Relaxed structures from a DFT study of SiCl2SiCl3 adsorbed on Ni/Si-terminated NiSi(010) (axes b < a < c)

They can include metastable forms and reference structures, such as a clean host or a free molecule. Learned potentials proposed many of the starting structures, and made any amorphous part.

A slab (Cl5Ni40Si42), relaxed in rev-vdW-DF2 with the first 32 atoms held:
87
Lattice="11.2008 0 0 -5.6004 10.3126 0 0 0 25" pbc="T T F"
Ni 1.742 0.04 6
Ni 7.342 0.04 6
Si -0.473 0.931 6
Si 5.128 0.931 6
Ni 1.058 2.618 6
Ni 6.659 2.618 6
Si 3.273 3.509 6
Si 8.873 3.509 6
Ni 1.742 5.196 6
Ni 7.343 5.196 6
Si -0.473 6.087 6
Si 5.128 6.087 6
Ni 1.058 7.774 6
Ni 6.659 7.774 6
Si -2.328 8.666 6
Si 3.273 8.666 6
Si 2.328 1.647 7.682
Si 7.928 1.647 7.682
Ni -1.058 2.538 7.682
Ni 4.542 2.538 7.682
Si 0.473 4.225 7.682
Si 6.073 4.225 7.682
Ni -1.742 5.117 7.682
Ni 3.858 5.117 7.682
Si -3.273 6.803 7.682
Si 2.328 6.803 7.682
Ni -1.058 7.695 7.682
Ni 4.542 7.695 7.682
Si 0.473 9.382 7.682
Si 6.073 9.382 7.682
Ni -1.742 10.273 7.682
Ni 3.858 10.273 7.682
Si 5.143 0.97 9.34
Si 8.829 3.487 9.321
Ni 1.772 5.196 9.329
Si -0.392 6.092 9.279
Si 5.124 6.094 9.347
Ni 6.621 7.791 9.338
Si -2.384 8.688 9.295
Ni 1.72 0.056 9.384
Ni 7.366 0.055 9.373
Si -0.461 0.92 9.354
Ni 1.07 2.637 9.389
Ni 6.652 2.636 9.354
Si 3.28 3.496 9.358
Ni 7.32 5.209 9.374
Ni 1.087 7.793 9.352
Si 3.293 8.649 9.387
Ni -1.727 5.144 10.827
Ni -1.085 7.71 10.875
Ni -1.047 2.55 10.969
Si 0.458 4.295 11.046
Ni 3.882 5.085 10.996
Si -3.264 6.873 11.003
Si 0.443 9.377 10.976
Ni -1.73 10.288 10.952
Si 2.346 1.663 11.062
Si 7.943 1.682 11.084
Ni 4.507 2.563 11.096
Si 6.112 4.167 11.092
Si 2.272 6.691 11.092
Ni 4.497 7.629 11.138
Si 6.071 9.277 11.101
Ni 3.877 10.268 11.063
Ni 1.807 0.032 12.538
Ni 7.302 0.059 12.535
Ni 1.044 2.695 12.549
Ni 7.526 5.254 12.476
Ni 0.909 7.803 12.528
Si -0.317 0.92 12.594
Si 5.216 0.907 12.579
Si 8.938 3.514 12.639
Si 5.341 6 12.622
Si -0.666 6.096 12.634
Si 3.068 8.624 12.595
Ni 6.752 2.666 12.745
Ni 6.782 7.789 12.735
Si -2.252 8.623 12.668
Si 3.16 3.587 12.782
Ni 1.522 5.275 12.77
Si 4.483 4.783 14.474
Cl 2.441 5.949 14.771
Cl 6.013 3.13 14.936
Cl 5.769 8.125 15.093
Si 5.469 6.245 16.104
Cl 7.374 5.75 16.704
Cl 4.364 6.736 17.766

A slab (Cl5Ni40Si42), relaxed in rev-vdW-DF2 with the first 32 atoms held:
87
Lattice="11.2008 0 0 -5.6004 10.3126 0 0 0 25" pbc="T T F"
Ni 1.742 0.04 6
Ni 7.342 0.04 6
Si -0.473 0.931 6
Si 5.128 0.931 6
Ni 1.058 2.618 6
Ni 6.659 2.618 6
Si 3.273 3.509 6
Si 8.873 3.509 6
Ni 1.742 5.196 6
Ni 7.343 5.196 6
Si -0.473 6.087 6
Si 5.128 6.087 6
Ni 1.058 7.774 6
Ni 6.659 7.774 6
Si -2.328 8.666 6
Si 3.273 8.666 6
Si 2.328 1.647 7.682
Si 7.928 1.647 7.682
Ni -1.058 2.538 7.682
Ni 4.542 2.538 7.682
Si 0.473 4.225 7.682
Si 6.073 4.225 7.682
Ni -1.742 5.117 7.682
Ni 3.858 5.117 7.682
Si -3.273 6.803 7.682
Si 2.328 6.803 7.682
Ni -1.058 7.695 7.682
Ni 4.542 7.695 7.682
Si 0.473 9.382 7.682
Si 6.073 9.382 7.682
Ni -1.742 10.273 7.682
Ni 3.858 10.273 7.682
Ni 7.393 0.036 9.346
Si 5.201 0.95 9.277
Si 3.244 3.549 9.324
Si -0.423 6.069 9.319
Ni 6.618 7.783 9.335
Si -2.405 8.659 9.285
Ni 1.703 0.041 9.379
Si -0.492 0.912 9.384
Ni 1.033 2.633 9.364
Ni 6.683 2.647 9.358
Si 8.871 3.513 9.352
Ni 1.753 5.222 9.351
Ni 7.328 5.217 9.379
Si 5.1 6.107 9.374
Ni 1.097 7.781 9.376
Si 3.312 8.645 9.392
Ni -1.728 10.298 10.845
Ni 4.536 2.548 10.905
Ni -1.075 7.7 10.852
Si 7.957 1.607 11.041
Si 2.36 1.66 10.963
Si 6.037 4.247 11.037
Ni -1.73 5.128 10.972
Si -3.258 6.857 11.03
Si 0.421 9.416 10.95
Ni -1.058 2.538 11.055
Si 0.482 4.257 11.073
Ni 3.863 5.13 11.069
Si 2.293 6.775 11.143
Si 6.124 9.238 11.137
Ni 3.894 10.234 11.136
Ni 4.498 7.661 11.164
Ni 1.889 0.073 12.507
Ni 7.184 0.106 12.545
Ni 1.105 2.633 12.532
Ni 6.606 2.623 12.513
Ni 7.384 5.228 12.491
Ni 0.881 7.871 12.512
Si -0.265 0.884 12.593
Si 5.037 0.918 12.644
Si 3.214 3.45 12.586
Si 8.749 3.472 12.624
Si -0.484 6.085 12.617
Si -2.161 8.703 12.611
Ni 1.67 5.228 12.744
Si 3.052 8.698 12.713
Si 5.252 6.067 12.75
Ni 6.886 7.802 12.78
Cl 2.428 5.529 14.928
Si 4.623 6.407 15.026
Cl 6.788 7.47 15.038
Si 3.59 8.533 15.006
Cl 4.768 10.222 15.451
Cl 1.907 8.752 16.188
Cl 5.099 5.243 16.671

A slab (Cl5Ni40Si42), relaxed in rev-vdW-DF2 with the first 32 atoms held:
87
Lattice="11.2008 0 0 -5.6004 10.3126 0 0 0 25" pbc="T T F"
Ni 1.742 0.04 6
Ni 7.342 0.04 6
Si -0.473 0.931 6
Si 5.128 0.931 6
Ni 1.058 2.618 6
Ni 6.659 2.618 6
Si 3.273 3.509 6
Si 8.873 3.509 6
Ni 1.742 5.196 6
Ni 7.343 5.196 6
Si -0.473 6.087 6
Si 5.128 6.087 6
Ni 1.058 7.774 6
Ni 6.659 7.774 6
Si -2.328 8.666 6
Si 3.273 8.666 6
Si 2.328 1.647 7.682
Si 7.928 1.647 7.682
Ni -1.058 2.538 7.682
Ni 4.542 2.538 7.682
Si 0.473 4.225 7.682
Si 6.073 4.225 7.682
Ni -1.742 5.117 7.682
Ni 3.858 5.117 7.682
Si -3.273 6.803 7.682
Si 2.328 6.803 7.682
Ni -1.058 7.695 7.682
Ni 4.542 7.695 7.682
Si 0.473 9.382 7.682
Si 6.073 9.382 7.682
Ni -1.742 10.273 7.682
Ni 3.858 10.273 7.682
Ni 7.381 0.048 9.349
Si 5.171 0.96 9.303
Si 3.263 3.544 9.347
Si 8.862 3.506 9.349
Si -0.42 6.06 9.315
Ni 6.627 7.779 9.327
Si -2.404 8.673 9.282
Ni 1.714 0.054 9.358
Si -0.489 0.913 9.39
Ni 1.041 2.636 9.372
Ni 6.673 2.642 9.367
Ni 1.757 5.214 9.359
Ni 7.327 5.212 9.386
Si 5.116 6.083 9.365
Ni 1.087 7.782 9.365
Si 3.287 8.665 9.361
Ni -1.074 7.703 10.823
Ni -1.729 10.292 10.897
Si 2.343 1.64 10.99
Ni -1.066 2.539 11.049
Ni 4.524 2.55 10.976
Ni -1.746 5.13 10.963
Si -3.263 6.862 11.035
Ni 4.518 7.664 11.034
Si 0.429 9.417 10.956
Si 7.96 1.601 11.054
Si 6.05 4.237 11.061
Si 0.465 4.263 11.079
Ni 3.886 5.144 11.098
Si 2.298 6.772 11.116
Si 6.114 9.275 11.095
Ni 3.899 10.218 11.143
Ni 1.863 0.059 12.536
Ni 1.077 2.638 12.542
Ni 6.624 2.612 12.534
Ni 7.364 5.253 12.539
Ni 0.877 7.859 12.497
Ni 7.246 0.059 12.564
Si -0.297 0.894 12.622
Si 3.16 3.49 12.58
Si 8.75 3.489 12.627
Si -0.535 6.105 12.626
Si -2.142 8.67 12.627
Si 5.106 0.878 12.66
Ni 1.638 5.25 12.745
Si 3.08 8.605 12.704
Si 5.245 6.152 12.79
Ni 6.886 7.839 12.752
Si 3.973 7.322 14.517
Cl 6.082 8.41 14.801
Cl 2.391 5.687 14.923
Cl 9.257 0.259 16.063
Cl 1.096 8.541 16.407
Si 3.161 8.576 16.362
Cl 3.877 7.996 18.198

A slab (Cl5Ni40Si42), relaxed in rev-vdW-DF2 with the first 32 atoms held:
87
Lattice="11.2008 0 0 -5.6004 10.3126 0 0 0 25" pbc="T T F"
Ni 1.742 0.04 6
Ni 7.342 0.04 6
Si -0.473 0.931 6
Si 5.128 0.931 6
Ni 1.058 2.618 6
Ni 6.659 2.618 6
Si 3.273 3.509 6
Si 8.873 3.509 6
Ni 1.742 5.196 6
Ni 7.343 5.196 6
Si -0.473 6.087 6
Si 5.128 6.087 6
Ni 1.058 7.774 6
Ni 6.659 7.774 6
Si -2.328 8.666 6
Si 3.273 8.666 6
Si 2.328 1.647 7.682
Si 7.928 1.647 7.682
Ni -1.058 2.538 7.682
Ni 4.542 2.538 7.682
Si 0.473 4.225 7.682
Si 6.073 4.225 7.682
Ni -1.742 5.117 7.682
Ni 3.858 5.117 7.682
Si -3.273 6.803 7.682
Si 2.328 6.803 7.682
Ni -1.058 7.695 7.682
Ni 4.542 7.695 7.682
Si 0.473 9.382 7.682
Si 6.073 9.382 7.682
Ni -1.742 10.273 7.682
Ni 3.858 10.273 7.682
Ni 7.351 0.049 9.349
Si -0.446 0.942 9.344
Si 8.841 3.511 9.329
Si -0.437 6.093 9.319
Ni 6.635 7.781 9.344
Si -2.359 8.684 9.324
Ni 1.744 0.059 9.37
Si 5.13 0.947 9.355
Ni 1.082 2.642 9.399
Ni 6.648 2.632 9.363
Si 3.29 3.525 9.362
Ni 1.763 5.202 9.355
Ni 7.328 5.205 9.35
Si 5.112 6.072 9.377
Ni 1.07 7.785 9.352
Si 3.267 8.657 9.351
Ni -1.74 5.14 10.942
Ni -1.084 7.705 10.945
Si 7.959 1.659 11.034
Ni -1.071 2.559 10.976
Si 0.447 4.284 11.046
Si -3.275 6.812 11.006
Ni 4.518 7.674 11.044
Si 0.469 9.367 11.007
Si 6.052 9.352 11.037
Ni -1.72 10.275 11.036
Ni 3.871 10.268 10.995
Si 2.357 1.648 11.081
Ni 4.534 2.554 11.056
Si 6.099 4.214 11.074
Ni 3.89 5.106 11.13
Si 2.314 6.749 11.069
Ni 7.372 0.058 12.545
Ni 0.992 2.674 12.52
Ni 1.012 7.804 12.546
Ni 1.729 0.049 12.565
Si -0.406 0.904 12.623
Si 5.285 0.914 12.58
Ni 6.732 2.657 12.613
Ni 7.41 5.251 12.58
Ni 6.689 7.807 12.588
Si -2.378 8.617 12.647
Si 3.132 3.509 12.692
Si 8.869 3.507 12.659
Ni 1.618 5.265 12.692
Si -0.549 6.116 12.671
Si 5.26 6.08 12.688
Si 3.175 8.626 12.652
Si 3.739 2.987 14.894
Cl 2.182 6.096 15.271
Cl 3.412 0.997 15.438
Cl 5.675 3.473 15.503
Cl 0.35 3.44 16.146
Si 2.249 4.227 16.218
Cl 2.785 4.529 18.172

A slab (Cl5Ni40Si42), relaxed in rev-vdW-DF2 with the first 32 atoms held:
87
Lattice="11.2008 0 0 -5.6004 10.3126 0 0 0 25" pbc="T T F"
Ni 1.742 0.04 6
Ni 7.342 0.04 6
Si -0.473 0.931 6
Si 5.128 0.931 6
Ni 1.058 2.618 6
Ni 6.659 2.618 6
Si 3.273 3.509 6
Si 8.873 3.509 6
Ni 1.742 5.196 6
Ni 7.343 5.196 6
Si -0.473 6.087 6
Si 5.128 6.087 6
Ni 1.058 7.774 6
Ni 6.659 7.774 6
Si -2.328 8.666 6
Si 3.273 8.666 6
Si 2.328 1.647 7.682
Si 7.928 1.647 7.682
Ni -1.058 2.538 7.682
Ni 4.542 2.538 7.682
Si 0.473 4.225 7.682
Si 6.073 4.225 7.682
Ni -1.742 5.117 7.682
Ni 3.858 5.117 7.682
Si -3.273 6.803 7.682
Si 2.328 6.803 7.682
Ni -1.058 7.695 7.682
Ni 4.542 7.695 7.682
Si 0.473 9.382 7.682
Si 6.073 9.382 7.682
Ni -1.742 10.273 7.682
Ni 3.858 10.273 7.682
Ni 7.365 0.045 9.345
Ni 1.737 0.052 9.344
Si -0.464 0.938 9.347
Si 5.15 0.944 9.333
Si 8.853 3.51 9.342
Si -0.429 6.089 9.325
Si -2.352 8.682 9.32
Ni 1.06 2.638 9.365
Ni 6.657 2.635 9.362
Si 3.272 3.526 9.356
Ni 1.759 5.208 9.357
Ni 7.325 5.206 9.386
Si 5.111 6.1 9.363
Ni 1.078 7.786 9.361
Ni 6.641 7.785 9.361
Si 3.285 8.647 9.378
Ni -1.056 7.717 10.943
Si 2.323 1.612 11.024
Si 7.948 1.639 11.036
Ni -1.066 2.545 11.006
Ni 4.521 2.538 11.024
Ni -1.714 5.127 10.959
Si -3.219 6.835 10.999
Si 0.466 9.405 11.008
Si 6.056 9.362 11.04
Ni -1.717 10.281 10.983
Ni 3.873 10.271 11.03
Si 6.046 4.222 11.07
Si 0.468 4.256 11.067
Ni 3.868 5.125 11.071
Si 2.293 6.758 11.091
Ni 4.504 7.678 11.121
Ni 7.411 5.253 12.499
Ni 1.759 0.042 12.565
Ni 7.316 0.087 12.582
Ni 1.025 2.624 12.553
Ni 6.676 2.645 12.57
Si 3.109 3.474 12.573
Si 8.814 3.49 12.647
Ni 0.987 7.838 12.56
Ni 6.745 7.826 12.559
Si -0.394 0.885 12.664
Si 5.184 0.91 12.66
Ni 1.65 5.241 12.716
Si -0.508 6.109 12.66
Si 5.267 6.09 12.696
Si -2.311 8.65 12.675
Si 3.139 8.672 12.659
Si 4.517 5.715 14.883
Cl 2.413 5.882 15.121
Cl 5.031 3.821 15.584
Cl 4.795 9.143 15.979
Cl -3.727 7.168 16.287
Si 5.422 7.233 16.438
Cl 4.873 6.803 18.366
